Relaxed crystal structures

SnSe3 (P21/m), relaxed in r2SCAN+rVV10:
{"group": "P2_1/m", "cell": {"a": 5.741, "b": 4.151, "c": 9.583, "beta": 104.93}, "sites": [["Sn", "2e", 0.2325, 0.25, 0.3591], ["Se", "2e", 0.3137, 0.25, 0.8527], ["Se", "2e", 0.7071, 0.25, 0.9263], ["Se", "2e", 0.7319, 0.25, 0.4481]]}

GeS3 (P21/m), relaxed in r2SCAN+rVV10:
{"group": "P2_1/m", "cell": {"a": 5.417, "b": 3.682, "c": 9.414, "beta": 106.68}, "sites": [["Ge", "2e", 0.2512, 0.25, 0.3755], ["S", "2e", 0.3203, 0.25, 0.8624], ["S", "2e", 0.6853, 0.25, 0.9263], ["S", "2e", 0.7223, 0.25, 0.4514]]}

PbSe3 (P21/m), relaxed in r2SCAN+rVV10:
{"group": "P2_1/m", "cell": {"a": 5.825, "b": 4.273, "c": 9.498, "beta": 103.17}, "sites": [["Pb", "2e", 0.2188, 0.25, 0.3563], ["Se", "2e", 0.3422, 0.25, 0.8463], ["Se", "2e", 0.7203, 0.25, 0.9429], ["Se", "2e", 0.7318, 0.25, 0.4432]]}

SnSeS2 (P21/m), relaxed in r2SCAN+rVV10:
{"group": "P2_1/m", "cell": {"a": 5.759, "b": 3.989, "c": 9.473, "beta": 105.97}, "sites": [["Sn", "2e", 0.2115, 0.25, 0.3584], ["S", "2e", 0.3383, 0.25, 0.8668], ["S", "2e", 0.6806, 0.25, 0.935], ["Se", "2e", 0.7247, 0.25, 0.4394]]}

SnSe2S (P21/m), relaxed in r2SCAN+rVV10:
{"group": "P2_1/m", "cell": {"a": 5.524, "b": 4.039, "c": 9.65, "beta": 104.67}, "sites": [["Sn", "2e", 0.226, 0.25, 0.3697], ["Se", "2e", 0.3043, 0.25, 0.8537], ["Se", "2e", 0.712, 0.25, 0.9228], ["S", "2e", 0.7276, 0.25, 0.4517]]}

GeSe3 (P21/m), relaxed in r2SCAN+rVV10:
{"group": "P2_1/m", "cell": {"a": 5.754, "b": 3.965, "c": 9.41, "beta": 108.44}, "sites": [["Ge", "2e", 0.2802, 0.25, 0.3578], ["Se", "2e", 0.2982, 0.25, 0.8436], ["Se", "2e", 0.6989, 0.25, 0.9207], ["Se", "2e", 0.7377, 0.25, 0.4666]]}
